Relaxed structures: amorphous SiO2/HfO2 with an oxide layer of 75% Sc and 25% Cs

Each slab has the added oxide between SiO2 below and HfO2 above. Learned potentials melted, quenched and relaxed it. DFT then relaxed only its middle, for up to 12 steps.

A slab (Cs2Hf24O106Sc6Si24), relaxed in r2SCAN:
162
Lattice="10.5 0 0 0 10.5 0 0 0 29" pbc="T T F"
O 6.726 3.791 5.016
O 4.233 2.712 5.086
O 1.91 1.123 5.475
O 9.252 4.657 5.512
Si 5.255 3.833 5.701
O 4.84 5.424 5.68
O 0.233 6.815 5.829
O 0.331 9.541 5.851
Si 3.357 1.663 6.002
Si 7.985 3.82 6.044
O 4.16 0.255 6.23
O 8.543 8.26 6.305
O 8.288 2.269 6.362
Si 10.364 5.351 6.467
Si 10.164 8.204 6.464
Si 1.011 0.326 6.577
O 1.026 4.237 6.61
O 6.202 9.382 6.704
O 4.175 7.852 6.836
Si 4.406 6.244 7.046
Si 4.647 9.438 7.083
O 10.489 1.35 7.282
O 2.946 2.609 7.283
O 5.408 3.419 7.298
O 7.623 4.59 7.434
O 3.037 5.492 7.436
Si 7.622 9.087 7.358
Si 8.918 1.454 7.601
Si 2.288 4.052 7.612
O 8.337 10.475 7.694
O 1.908 10.267 7.801
O 9.9 5.67 8
O 10.433 8.205 8.078
Si 6.268 4.406 8.287
O 5.475 5.844 8.254
O 4.267 9.809 8.624
O 7.386 8.302 8.743
O 8.599 2.178 8.998
Si 10.288 6.881 9.006
O 1.686 3.924 9.1
Si 2.853 10.394 9.185
O 6.362 3.754 9.716
O 1.136 6.448 9.772
O 3.25 1.25 9.961
Si 7.571 2.664 10.178
O 9.294 7.278 10.181
Si 7.78 7.801 10.234
Si 1.769 5.035 10.271
O 2.375 9.312 10.354
O 3.326 5.277 10.508
O 6.713 1.48 10.772
O 7.116 6.279 10.801
O 8.359 3.758 11.113
Sc 4.902 6.081 11.088
O 4.659 7.979 11.194
Sc 4.79 1.452 11.299
O 7.534 8.963 11.255
O 0.929 4.474 11.538
Si 3.353 8.908 11.612
Si 7.923 5.162 11.813
O 4.191 10.216 12.108
O 9.247 5.836 12.421
O 4.743 3.061 12.473
Sc 6.116 9.107 12.615
Si 0.128 4.997 12.874
O 2.644 8.191 12.858
O 6.802 4.796 12.971
O 4.412 5.665 13.029
Cs 1.414 1.569 13.152
Si 5.242 4.278 13.341
O 6.325 0.309 13.498
O 6.963 7.636 13.583
Cs 9.851 8.662 13.553
O 10.044 3.753 13.672
O 1.109 5.975 13.668
Hf 2.791 6.818 14.418
O 7.164 2.387 14.899
Sc 6.618 6.408 14.93
Si 6.57 0.891 14.979
O 5.221 4.259 14.976
O 3.148 2.537 15.22
Sc 8.81 3.365 15.179
O 4.708 7.406 15.316
O 9.949 1.839 15.624
O 1.826 7.842 15.722
O 7.697 10.404 15.659
Si 3.805 3.882 15.772
O 2.968 5.235 15.831
O 5.19 0.777 15.888
O 8.22 5.286 15.856
O 1.692 0.606 16.353
O 7.142 7.614 16.546
Hf 3.497 1.231 16.818
Si 0.255 1.227 16.854
Hf 5.131 8.016 17.136
O 4.091 3.345 17.329
Hf 8.13 9.481 17.294
Sc 1.164 7.512 17.488
O 9.913 0.057 17.611
Hf 8.54 6.227 17.638
O 9.638 8.103 17.612
O 3.777 9.521 17.698
O 0.509 2.414 17.94
O 10.478 5.779 18.034
O 6.215 9.522 17.964
O 5.152 6.258 18.102
Hf 3.74 4.84 18.697
O 7.713 4.933 18.841
O 2.424 6.42 18.777
O 2.777 1.251 18.945
O 1.505 9.016 18.877
O 7.523 7.49 19.216
O 8.265 9.993 19.398
Hf 3.207 9.951 19.51
Hf 10.178 9.358 19.585
O 2.26 4.046 19.747
Hf 1.048 2.407 19.811
Hf 0.829 5.655 19.871
Hf 6.407 5.926 19.893
Hf 6.507 9.244 19.96
O 4.971 4.479 20.176
O 4.979 0.092 20.282
O 0.164 0.625 20.374
O 10.33 3.974 20.373
O 10.353 7.455 20.369
O 5.187 7.679 20.377
O 1.168 2.317 22.013
O 6.418 2.32 22.012
O 1.166 5.807 22.014
O 6.417 5.81 22.014
O 1.164 9.308 22.01
O 6.414 9.313 22.009
O 3.891 2.31 22.213
O 9.139 2.311 22.207
O 3.888 5.808 22.214
O 9.138 5.81 22.21
O 3.886 9.306 22.207
O 9.137 9.311 22.201
Hf 5 0.557 22.494
Hf 10.252 0.561 22.493
Hf 5.005 4.059 22.501
Hf 10.255 4.06 22.497
Hf 5 7.557 22.497
Hf 10.251 7.56 22.493
Hf 2.416 2.307 23.6
Hf 7.666 2.309 23.597
Hf 2.415 5.805 23.602
Hf 7.666 5.81 23.599
Hf 2.413 9.304 23.598
Hf 7.665 9.31 23.593
O 1.118 0.561 23.967
O 3.558 0.552 24.02
O 6.369 0.563 23.966
O 8.81 0.557 24.018
O 1.121 4.06 23.975
O 3.564 4.055 24.026
O 6.372 4.063 23.976
O 8.814 4.058 24.02
O 1.118 7.557 23.969
O 3.559 7.557 24.024
O 6.37 7.564 23.968
O 8.811 7.563 24.019

A slab (Cs2Hf24O106Sc6Si24), relaxed in r2SCAN:
162
Lattice="10.5 0 0 0 10.5 0 0 0 30" pbc="T T F"
O 2.177 1.953 5.363
O 4.917 3.121 5.625
O 10.025 1.533 5.781
O 7.594 2.522 5.878
O 1.139 9.95 5.883
O 7.888 10.375 6.01
Si 1.027 1.058 6.141
Si 3.613 2.255 6.136
O 4.228 0.771 6.31
Si 8.544 1.323 6.426
O 7.317 7.693 6.407
Si 6.32 3.353 6.462
O 6.665 4.953 6.47
O 0.892 7.412 6.622
O 9.104 5.886 6.743
O 3.289 8.769 6.761
Si 1.653 8.799 6.93
O 0.946 4.78 6.964
Si 7.544 6.204 7.05
Si 7.343 9.203 7.01
Si 0.102 6.146 7.272
Si 4.272 9.977 7.28
O 3.107 3.1 7.436
O 5.803 9.532 7.402
O 1.308 1.248 7.747
O 6.145 2.661 7.941
Si 2.081 4.221 7.971
O 8.712 1.345 8.07
O 3.034 5.487 8.327
O 8.376 9.32 8.29
O 1.35 9.315 8.472
O 7.179 6.339 8.629
O 3.615 0.023 8.665
Si 2.012 0.276 8.858
O 10.498 6.438 8.851
Si 8.544 0.18 9.194
O 5.297 4.769 9.207
Si 5.823 3.277 9.404
O 1.491 3.64 9.361
O 4.686 7.149 9.566
Si 6.006 6.158 9.698
Si 3.367 6.199 9.785
O 9.601 2.965 10.116
O 9.653 10.041 10.19
O 7.655 1 10.311
O 4.836 2.362 10.27
O 7.148 3.528 10.296
O 2.062 7.06 10.271
O 1.753 0.744 10.356
Si 0.5 6.613 10.372
Si 0.484 3.638 10.61
Si 8.237 2.502 10.827
O 0.299 5.17 11.103
O 3.682 5.365 11.16
O 6.601 6.17 11.156
O 10.176 7.675 11.254
Si 9.3 9.022 11.442
O 7.699 8.726 11.691
Si 1.803 1.328 11.887
Si 4.772 2.221 11.901
O 0.924 2.719 11.868
O 3.285 1.794 12.238
O 8.362 2.286 12.41
O 5.739 1.095 12.47
Sc 7.527 0.266 12.555
Cs 3.725 8.933 12.629
O 4.982 3.659 12.658
Si 4.105 5.044 12.704
O 9.539 9.949 12.721
Sc 7.077 6.759 12.898
O 1.506 0.23 12.979
O 5.084 6.132 13.497
O 2.758 4.976 13.563
O 7.922 5.24 13.762
Sc 9.352 3.337 14
Sc 0.07 0.069 14.347
O 10.418 5.015 14.311
O 7.487 10.291 14.399
O 10.281 1.899 14.664
O 8.339 7.742 14.745
Hf 1.685 5.682 15.111
O 2.075 7.561 15.065
O 5.825 8.273 15.085
Si 7.364 8.951 15.263
Hf 8.787 5.834 15.477
Sc 4.995 6.366 15.613
Cs 5.317 2.402 15.771
O 8.649 3.706 16.043
O 0.487 9.717 16.053
O 3.34 5.204 16.276
O 3.654 10.084 16.347
O 6.881 5.976 16.418
O 0.061 6.074 16.551
Hf 2.07 8.897 16.693
O 7.254 9.475 16.777
O 3.979 7.524 17.006
Hf 5.267 9.135 17.05
Si 8.777 3.15 17.6
O 7.467 2.304 18.051
O 10.079 2.341 18.108
Hf 3.389 5.88 18.324
O 1.678 7.492 18.27
O 8.766 4.653 18.416
O 5.222 5.105 18.519
Hf 6.993 5.997 18.514
O 5.917 7.772 18.453
Hf 0.05 5.904 18.556
O 8.837 7.324 18.555
O 1.857 10.151 18.641
O 1.738 4.884 18.715
O 5.304 10.335 18.706
O 8.843 0.058 19.204
Hf 0.275 0.863 19.34
Hf 6.95 0.902 19.443
Sc 3.576 0.905 19.625
O 1.895 2.081 19.767
O 5.285 2.142 19.791
Hf 1.863 8.438 20.105
Hf 8.843 8.598 20.115
O 3.591 6.885 20.194
Hf 5.343 8.468 20.231
O 0.186 6.849 20.355
O 7.025 6.784 20.396
O 0.176 9.467 20.464
O 3.59 9.504 20.493
O 7.02 9.5 20.532
O 0.064 4.175 21.158
O 3.592 4.2 21.168
O 7.125 4.152 21.172
O 7.31 1.639 21.373
O 10.395 1.632 21.357
O 3.585 1.683 21.522
Hf 1.864 3.15 21.549
Hf 5.311 3.166 21.574
Hf 8.853 3.231 21.779
O 5.335 7.616 22.048
O 1.833 7.617 22.053
O 8.847 7.613 22.052
Hf 7.11 6.081 22.25
Hf 0.105 6.08 22.252
Hf 3.605 6.083 22.25
O 1.854 5.094 22.749
O 5.355 5.097 22.747
O 1.838 10.188 22.73
O 5.343 10.189 22.718
O 8.838 10.184 22.733
O 8.854 5.09 22.757
Hf 0.084 0.786 23.277
Hf 3.585 0.789 23.267
Hf 7.086 0.788 23.279
O 1.844 2.124 23.432
O 5.342 2.124 23.434
O 8.845 2.12 23.45
Hf 1.841 8.52 23.859
Hf 5.342 8.525 23.854
Hf 8.844 8.516 23.86
O 0.095 7.265 23.997
O 3.594 7.269 23.991
O 7.095 7.271 23.988
O 0.09 9.706 24.579
O 3.597 9.711 24.57
O 7.084 9.709 24.579

A slab (Cs2Hf24O106Sc6Si24), relaxed in r2SCAN:
162
Lattice="10.5 0 0 0 10.5 0 0 0 29" pbc="T T F"
O 7.251 0.693 5.216
O 0.292 7.362 5.247
O 4.544 0.043 5.3
O 9.718 9.804 5.332
O 3.735 7.748 5.441
O 1.915 9.595 5.372
O 5.562 2.706 5.69
O 0.119 4.393 5.665
Si 0.486 8.895 5.817
Si 3.477 9.357 5.822
Si 8.717 0.44 5.948
Si 5.759 1.071 5.853
O 9.642 1.796 5.947
O 4.323 5.068 5.947
Si 0.344 5.976 6.144
Si 3.5 6.407 6.404
Si 5.507 4.121 6.562
O 1.92 6.02 6.621
Si 10.071 3.192 6.659
O 6.832 5.11 6.694
O 9.479 6.137 7.073
O 5.866 0.78 7.45
O 8.721 3.647 7.424
O 8.28 10.356 7.42
O 0.529 8.757 7.451
O 3.595 9.379 7.451
Si 8.234 5.179 7.561
O 4.152 6.838 7.83
O 6.113 8.684 7.836
O 0.654 3.058 7.875
O 5.189 3.599 8.07
Si 6.819 10.139 8.103
Si 4.563 8.34 8.255
O 0.574 0.648 8.447
Si 0.458 9.596 8.823
O 7.984 5.576 9.092
Si 0.445 2.086 9.184
Si 5.458 3.657 9.658
O 9.661 9.427 9.747
O 6.918 10.04 9.714
O 4.095 8.577 9.76
O 1.609 9.046 9.816
O 9.499 2.271 9.889
Cs 2.129 5.62 9.967
O 6.89 3.006 10.055
O 5.218 5.172 10.155
O 1.617 2.393 10.284
O 4.233 2.827 10.298
O 3.319 0.408 10.455
Si 2.979 9.346 10.645
O 10.205 6.962 10.683
O 5.97 7.584 10.751
Si 3.072 1.913 10.899
Si 8.264 2.69 10.887
Sc 8.488 5.968 10.938
Si 6.769 8.971 10.954
Si 9.779 8.472 11.052
Si 5.449 6.182 11.424
O 8.178 8.261 11.37
O 8.738 3.998 11.732
O 7.958 1.484 11.918
O 2.93 8.857 12.144
O 6.235 9.929 12.117
O 6.777 5.638 12.156
O 4.112 6.248 12.286
O 10.426 9.018 12.414
O 3.125 2.066 12.51
Si 6.959 0.651 12.909
O 9.204 6.25 13.24
O 5.737 1.667 13.299
Sc 7.962 4.837 13.617
Sc 3.386 7.593 13.589
Si 4.197 1.934 13.759
Hf 10.351 7.684 13.895
O 7.855 0.053 14.1
O 1.557 6.876 14.092
O 5.332 8.126 14.093
O 4.143 3.35 14.522
O 3.629 0.777 14.738
Cs 1.228 3.842 14.754
O 6.454 5.546 14.848
Si 5.739 7 15.134
O 8.912 4.124 15.289
O 4.257 6.387 15.64
O 9.591 8.169 15.677
Sc 7.693 9.616 15.787
Sc 4.965 4.41 15.889
O 2.949 8.575 16.106
O 6.067 0.266 16.173
O 6.793 7.712 16.189
O 6.655 3.244 16.384
Hf 3.999 10.235 16.351
Si 8.107 3.985 16.642
Sc 10.12 7.215 17.398
O 8.185 0.172 17.544
O 2.261 0.409 17.503
O 8 5.415 17.525
O 4.153 3.568 17.55
O 1.528 6.113 17.627
Hf 3.248 7.287 17.612
Hf 6.695 1.576 17.732
O 5.004 8.687 17.695
O 8.636 3.031 17.886
O 4.971 6.035 17.951
O 4.731 0.929 18.059
O 1.272 3.23 18.114
Hf 6.607 7.278 18.232
O 0.586 8.578 18.257
Hf 2.941 2.186 18.374
O 8.536 7.979 18.412
O 6.432 3.295 19.212
O 3.088 8.662 19.231
Hf 1.459 9.975 19.209
Hf 1.48 4.807 19.269
Hf 8.18 4.422 19.39
Hf 4.792 4.541 19.357
Hf 4.822 9.818 19.412
Hf 8.367 9.782 19.352
O 6.746 0.626 19.698
O 10.048 5.428 19.669
O 6.509 8.634 19.706
O 10.118 0.293 19.812
O 6.716 5.823 19.824
O 3.147 5.948 19.776
O 3.096 0.688 19.917
O 3.158 3.424 19.908
O 1.377 4.659 21.481
O 4.877 4.657 21.479
O 8.374 4.659 21.482
O 1.379 9.909 21.479
O 4.875 9.906 21.48
O 8.374 9.909 21.477
O 1.377 1.936 21.674
O 4.876 1.933 21.675
O 8.376 1.935 21.674
O 1.375 7.184 21.673
O 4.876 7.181 21.674
O 8.375 7.184 21.674
Hf 3.126 0.818 21.965
Hf 6.625 0.818 21.965
Hf 10.126 0.821 21.961
Hf 3.125 6.068 21.963
Hf 6.625 6.068 21.965
Hf 10.125 6.069 21.965
Hf 1.377 3.404 23.065
Hf 4.877 3.403 23.063
Hf 8.376 3.404 23.065
Hf 1.377 8.654 23.061
Hf 4.876 8.652 23.064
Hf 8.376 8.654 23.061
O 3.127 4.695 23.436
O 6.624 4.695 23.437
O 10.126 4.697 23.438
O 3.125 9.945 23.437
O 6.626 9.945 23.436
O 10.125 9.947 23.431
O 3.126 2.254 23.492
O 6.627 2.254 23.491
O 10.126 2.256 23.489
O 3.125 7.504 23.488
O 6.626 7.504 23.49
O 10.126 7.507 23.489

A slab (Cs2Hf24O106Sc6Si24), relaxed in r2SCAN:
162
Lattice="10.5 0 0 0 10.5 0 0 0 29" pbc="T T F"
O 6.674 5.241 5.176
O 9.338 4.465 5.317
O 5.724 2.921 5.421
O 8.583 6.984 5.406
O 5.652 0.36 5.55
O 3.814 4.537 5.631
O 0.122 8.522 5.648
O 7.84 9.416 5.644
O 0.932 2.723 5.693
Si 8.158 5.497 5.806
O 5.369 8.294 5.796
O 1.144 0.239 5.891
Si 5.435 4.437 5.875
O 3.397 1.702 5.984
O 3.029 6.829 6.013
Si 9.041 8.372 6.062
Si 5.002 1.686 6.167
Si 6.322 9.556 6.21
Si 0.051 3.935 6.271
Si 1.845 1.586 6.393
O 1.177 5.092 6.493
O 2.973 9.179 6.538
Si 1.333 9.261 6.495
Si 2.759 5.348 6.594
Si 4.019 7.942 6.628
O 5.596 4.886 7.437
O 8.157 5.403 7.434
O 5.412 1.902 7.712
O 9.838 3.473 7.666
O 8.956 8.503 7.684
O 6.14 9.698 7.828
O 1.737 1.59 8.013
O 4.577 7.365 8.065
O 0.969 8.95 8.051
O 3.217 5.222 8.177
Si 8.679 4.283 8.484
Si 4.744 5.787 8.49
O 9.903 0.354 8.746
Si 9.995 9.21 8.697
O 7.448 3.324 8.942
Si 6.148 2.356 9.067
Si 0.815 1.101 9.263
Si 6.218 9.922 9.407
O 6.524 0.964 9.788
O 9.072 4.978 9.927
O 5.066 3.11 10.019
O 5.256 5.706 9.98
O 10.092 8.533 10.137
O 7.465 9.144 10.078
O 4.849 9.355 10.067
O 1.726 0.066 10.175
O 0.479 2.307 10.3
Si 5.441 4.398 10.918
O 7.526 6.801 11.106
Si 8.175 5.328 11.261
O 6.972 4.247 11.351
Si 7.472 8.358 11.49
Si 4.523 8.86 11.58
O 2.573 3.217 11.699
Si 10.299 8.212 11.7
Si 1.087 2.571 11.799
Si 1.972 10.327 11.76
O 3.685 7.568 11.912
O 0.177 6.707 11.954
O 3.542 10.098 12.168
O 4.65 4.641 12.274
O 8.834 8.694 12.345
O 6.07 8.782 12.259
O 1.09 9.057 12.322
O 1.349 1.107 12.527
O 0.171 3.405 12.78
O 8.655 5.229 12.803
Si 3.274 4.067 12.897
O 2.313 5.294 13.297
Sc 0.142 5.346 13.399
Sc 2.602 7.263 13.599
O 3.675 3.234 14.199
Sc 7.721 4.447 14.486
Cs 5.452 0.015 14.692
O 0.877 6.841 14.746
O 6.473 2.981 14.881
O 4.038 7.724 14.888
O 9.55 4.777 15.22
Cs 0.447 1.88 15.341
Hf 4.766 3.331 15.89
O 6.808 5.509 15.945
Sc 5.063 6.751 16.19
O 3.632 1.772 16.33
Sc 0.156 6.019 16.345
O 3.939 5.137 16.375
O 0.984 4.417 17.439
O 6.225 3.232 17.665
O 9.223 6.797 17.692
Hf 7.697 5.357 17.821
O 1.395 7.101 17.795
O 6.579 7.307 17.751
O 1.456 10.406 17.809
O 6.663 0.101 17.881
O 9.149 0.19 17.891
O 8.851 3.591 17.917
O 3.949 7.171 17.936
O 3.974 10.268 18.01
Hf 2.836 1.489 18.104
Hf 2.69 5.353 18.184
Hf 7.785 1.804 18.339
O 3.536 3.482 18.254
Sc 7.822 8.924 18.294
Hf 2.575 8.761 18.378
O 1.074 2.009 19.133
Hf 0.014 0.126 19.341
Hf 10.457 3.746 19.287
O 6.392 5.27 19.343
Hf 5.184 3.524 19.439
Hf 5.352 0.006 19.481
Hf 10.475 7.03 19.453
Hf 5.342 7.111 19.474
O 1.22 5.349 19.738
O 6.44 1.829 19.807
O 1.155 8.801 19.753
O 6.463 8.818 19.787
O 9.171 8.767 19.797
O 3.924 1.644 19.859
O 9.155 1.828 19.886
O 3.95 5.387 19.874
O 9.131 5.38 19.851
O 3.903 8.725 19.954
O 5.065 0.047 21.55
O 5.059 3.551 21.545
O 10.317 0.056 21.554
O 10.311 3.565 21.551
O 5.067 7.046 21.553
O 10.319 7.07 21.562
O 2.536 0.054 21.747
O 2.53 3.554 21.738
O 7.783 3.56 21.745
O 2.537 7.056 21.75
O 7.786 0.055 21.75
O 7.789 7.059 21.757
Hf 3.646 1.805 22.027
Hf 8.896 1.809 22.031
Hf 3.65 5.303 22.028
Hf 8.901 5.309 22.041
Hf 3.652 8.804 22.033
Hf 8.905 8.809 22.045
Hf 1.063 0.058 23.139
Hf 6.312 0.052 23.138
Hf 1.062 3.557 23.134
Hf 6.308 3.553 23.133
Hf 1.068 7.059 23.145
Hf 6.313 7.051 23.141
O 5.011 1.804 23.504
O 10.262 1.816 23.505
O 5.015 5.296 23.507
O 10.27 5.313 23.515
O 5.016 8.8 23.511
O 10.268 8.817 23.526
O 2.206 1.808 23.557
O 7.453 1.805 23.556
O 2.212 5.303 23.556
O 7.458 5.302 23.566
O 2.212 8.809 23.562
O 7.458 8.805 23.568

A slab (Cs2Hf24O106Sc6Si24), relaxed in r2SCAN:
162
Lattice="10.5 0 0 0 10.5 0 0 0 29" pbc="T T F"
O 9.456 5.36 5.177
O 6.75 5.894 5.199
O 4.896 7.964 5.173
O 4.37 0.25 5.473
O 0.571 7.324 5.473
O 1.628 4.806 5.559
O 4.18 5.397 5.631
O 2.514 9.02 5.574
Si 5.356 6.507 5.792
O 6.089 2.103 5.94
O 3.513 2.834 5.918
Si 0.357 5.767 5.912
Si 4.083 9.208 5.897
O 0.042 10.028 5.927
Si 8.049 5.33 6.004
Si 1.043 8.726 6.134
Si 3.06 4.377 6.232
Si 4.574 1.642 6.291
O 7.927 3.803 6.512
O 8.487 1.21 6.709
Si 7.349 2.369 6.92
Si 9.803 0.37 7.131
O 8.207 6.273 7.324
O 5.62 6.753 7.375
O 0.142 5.611 7.533
O 4.476 9.098 7.478
O 1.114 8.47 7.726
O 0.369 1.413 7.836
O 4.504 1.344 7.896
O 2.906 4.525 7.855
Si 4.758 7.742 8.312
O 9.441 9.755 8.26
Si 9.351 6.058 8.438
O 6.78 2.412 8.457
O 3.315 7.041 8.478
Si 0.017 8.71 8.884
Si 5.529 1.618 9.126
Si 3.179 5.505 9.114
O 9.58 7.46 9.164
Si 0.248 2.067 9.287
O 9.286 2.788 9.31
O 1.646 2.763 9.648
O 7.084 4.557 9.725
O 4.65 5.295 9.746
O 5.497 8.122 9.662
O 6.165 0.306 9.846
O 9.461 5.188 9.783
Si 8.52 3.945 10.15
O 4.896 2.469 10.323
O 2.204 5.103 10.389
O 0.613 9.015 10.353
O 10.499 0.987 10.475
Si 5.918 5.117 10.678
Si 1.919 3.571 11.058
Si 5.627 7.964 11.264
Si 6.463 0.255 11.446
O 6.321 6.5 11.44
Si 0.739 10.299 11.355
O 2.287 0.041 11.603
O 8.464 3.615 11.704
O 6.617 9.163 11.822
O 0.598 3.37 11.94
O 5.701 4.076 11.918
O 7.663 1.128 11.995
Si 4.739 2.612 12.022
O 3.174 3.089 12.004
O 4.246 8.156 12.039
O 5.039 0.826 12.185
Sc 9.602 1.88 12.306
Cs 10.474 6.441 12.378
O 10.333 10.448 12.674
Sc 3.586 9.834 12.803
Sc 7.24 3.663 13.327
O 5.282 2.703 13.721
O 7.997 5.474 13.866
O 8.802 2.489 14.075
O 2.705 9.402 14.49
Cs 8.271 9.47 14.69
Si 7.761 5.435 15.445
O 7.034 3.944 15.593
Sc 5.332 2.712 15.711
O 0.709 3.316 15.696
Hf 9.255 2.871 15.906
O 0.281 7.58 15.908
Hf 2.078 8.473 16.045
O 7.034 6.652 16.143
O 6.706 1.396 16.206
O 3.289 2.284 16.241
O 3.275 6.959 16.185
O 9.173 5.093 16.314
O 9.906 1.074 16.477
Si 1.961 3.107 16.654
O 2.239 4.502 17.49
Hf 10.292 6.436 17.471
O 2.312 9.848 17.599
O 5.166 5.177 17.854
O 1.5 2.193 18.027
O 5.106 2.56 18.019
O 8.609 2.701 18.001
Hf 3.522 6.305 18.027
Sc 6.706 6.613 18.087
O 1.588 7.278 18.142
O 8.741 7.501 18.095
O 5.056 7.768 18.093
Hf 6.849 1.395 18.158
Hf 3.495 1.008 18.375
Hf 10.071 1.174 18.407
O 5.341 0.034 18.461
O 8.258 0.023 18.669
O 10.459 4.888 18.975
O 0.105 10.007 19.339
O 7.082 5.041 19.413
Hf 1.662 3.809 19.526
Hf 5.275 3.971 19.499
Hf 1.715 8.793 19.493
Hf 8.841 8.804 19.621
Sc 8.701 3.928 19.723
O 3.386 4.844 19.718
Hf 5.007 8.939 19.666
O 3.298 2.299 19.916
O 3.294 10.091 19.857
O 6.867 2.496 19.98
O 10.409 2.486 20.014
O 3.427 7.562 19.959
O 6.917 8.073 19.963
O 10.454 7.663 20.068
O 1.665 0.646 21.604
O 5.175 0.646 21.605
O 8.666 0.644 21.608
O 1.665 5.896 21.604
O 5.172 5.897 21.606
O 8.666 5.893 21.608
O 1.664 3.17 21.797
O 5.167 3.171 21.798
O 8.664 3.169 21.804
O 1.667 8.421 21.796
O 5.169 8.421 21.799
O 8.667 8.42 21.802
Hf 3.417 2.057 22.087
Hf 6.916 2.054 22.093
Hf 10.415 2.054 22.09
Hf 3.418 7.307 22.088
Hf 6.918 7.304 22.091
Hf 10.416 7.305 22.089
Hf 1.666 4.641 23.186
Hf 5.167 4.64 23.188
Hf 8.666 4.64 23.191
Hf 1.669 9.891 23.186
Hf 5.17 9.891 23.188
Hf 8.669 9.89 23.191
O 3.418 0.683 23.556
O 6.917 0.681 23.567
O 10.417 0.682 23.563
O 3.415 3.493 23.612
O 6.914 3.49 23.618
O 10.417 3.492 23.615
O 3.416 5.933 23.558
O 6.916 5.931 23.565
O 10.415 5.933 23.562
O 3.418 8.743 23.613
O 6.918 8.739 23.617
O 10.42 8.742 23.614

A slab (Cs2Hf24O106Sc6Si24), relaxed in r2SCAN:
162
Lattice="10.5 0 0 0 10.5 0 0 0 29" pbc="T T F"
O 3.771 7.743 5.205
O 9.585 5.311 5.308
O 9.465 2.635 5.431
O 9.933 0.17 5.483
O 1.26 6.575 5.482
O 5.697 9.625 5.485
O 1.648 9.165 5.582
O 7.476 1.032 5.846
Si 2.315 7.725 5.901
O 9.752 8.157 5.861
Si 10.224 6.617 6.046
O 6.062 6.858 5.976
Si 5.131 8.196 5.992
Si 9.016 1.282 6.199
O 4.958 1.707 6.182
Si 9.757 3.975 6.236
Si 0.182 9.459 6.199
Si 6.038 0.501 6.308
O 5.662 4.224 6.55
O 0.708 3.971 6.953
Si 4.71 3.021 7.12
O 3.136 3.356 7.148
Si 5.891 5.716 7.15
O 8.655 4.036 7.425
O 2.402 7.455 7.511
O 9.818 6.382 7.618
O 4.741 8.423 7.562
O 9.345 1.273 7.82
O 0.458 9.829 7.774
O 6.136 0.165 7.868
Si 1.774 3.389 8.018
O 4.539 5.926 8.041
O 7.151 5.95 8.139
Si 8.667 5.42 8.259
Si 3.788 7.325 8.318
O 1.317 1.88 8.449
Si 0.189 0.711 8.608
O 5.104 2.772 8.664
O 1.864 4.146 9.423
Si 5.811 10.386 9.409
O 9.103 5.718 9.84
O 3.48 7.634 9.836
O 4.204 10.226 9.786
O 6.503 9.022 9.928
Si 5.697 2.645 10.145
O 0.092 0.306 10.164
O 6.384 1.172 10.244
O 6.633 3.917 10.473
O 10.197 8.234 10.524
Si 3.564 9.014 10.668
O 1.101 6.089 10.818
Si 10.062 6.621 10.847
Si 1.309 4.471 10.925
O 6.467 6.594 10.908
Si 0.446 9.55 11.134
O 4.492 2.591 11.244
O 2.094 9.367 11.247
Si 6.249 8.143 11.284
O 10.487 3.829 11.538
Si 6.494 5.12 11.606
O 4.688 8.578 11.787
O 2.509 4.185 11.982
O 4.929 5.051 12.106
Si 4.011 3.743 12.276
O 9.611 6.553 12.408
O 7.208 8.585 12.446
O 10.381 9.831 12.632
O 7.512 4.856 12.787
Sc 9.472 4.394 13.199
Sc 8.897 8.313 13.335
Cs 5.433 0.426 13.573
Cs 2.764 6.772 13.723
O 8.926 2.423 13.839
O 4.18 3.198 13.778
Hf 9.969 0.675 14.339
O 8.202 10.208 14.348
O 0.542 4.342 14.543
O 8.379 7.404 14.97
O 1.394 0.71 15.126
O 5.311 5.315 15.099
Si 4.69 3.838 15.219
O 8.411 4.665 15.535
O 10.191 9.285 15.481
Hf 7.956 2.845 15.601
O 5.913 2.808 15.661
Sc 6.999 6.176 15.707
O 3.267 3.984 16.026
O 6.193 8.123 16.116
Sc 8.064 9.137 16.055
O 9.463 1.536 16.16
Hf 1.307 3.852 16.203
Hf 1.343 9.708 16.415
O 5.135 0.162 16.516
O 2.984 8.51 16.674
Hf 4.881 8.895 17.29
O 0.877 5.393 17.398
O 7.875 0.124 17.718
O 7.716 2.696 17.773
O 0.551 2.784 17.805
O 7.211 5.733 17.841
O 0.659 7.927 17.781
O 8.34 8.105 17.784
Hf 5.975 1.27 17.978
O 4.365 2.4 17.953
O 0.847 0.067 18.125
Sc 9.569 6.567 18.091
O 4.617 6.806 18.058
Hf 9.577 1.249 18.247
Sc 2.446 6.765 18.169
Si 5.966 6.272 18.798
O 5.785 9.889 18.906
O 2.617 4.934 19.187
O 9.458 4.944 19.319
Hf 0.821 3.905 19.443
Hf 7.705 3.86 19.447
Hf 7.73 9.122 19.377
Hf 4.061 3.51 19.488
Hf 0.564 8.981 19.524
O 5.751 4.868 19.602
O 9.406 10.262 19.709
O 6.433 7.444 19.808
O 2.243 7.778 19.838
O 6.112 2.328 19.879
O 9.401 2.485 19.873
O 9.545 7.657 19.914
O 2.351 2.517 19.971
O 0.713 3.603 21.563
O 4.218 3.603 21.557
O 7.717 3.604 21.56
O 0.718 8.854 21.573
O 4.22 8.855 21.573
O 7.721 8.857 21.574
O 0.717 1.077 21.76
O 4.217 1.075 21.759
O 7.717 1.076 21.767
O 0.719 6.328 21.761
O 4.219 6.329 21.756
O 7.718 6.331 21.762
Hf 2.467 2.193 22.043
Hf 5.967 2.191 22.045
Hf 9.466 2.194 22.049
Hf 2.469 7.446 22.054
Hf 5.968 7.446 22.053
Hf 9.469 7.447 22.055
Hf 0.717 4.857 23.147
Hf 4.217 4.856 23.142
Hf 7.716 4.855 23.145
Hf 0.717 10.11 23.156
Hf 4.217 10.11 23.157
Hf 7.718 10.108 23.16
O 2.469 3.564 23.512
O 5.966 3.562 23.514
O 9.464 3.564 23.52
O 2.467 8.816 23.527
O 5.969 8.814 23.529
O 9.47 8.816 23.53
O 2.467 0.76 23.578
O 5.964 0.757 23.581
O 9.468 0.759 23.581
O 2.469 6.004 23.575
O 5.965 6.003 23.574
O 9.467 6.004 23.575
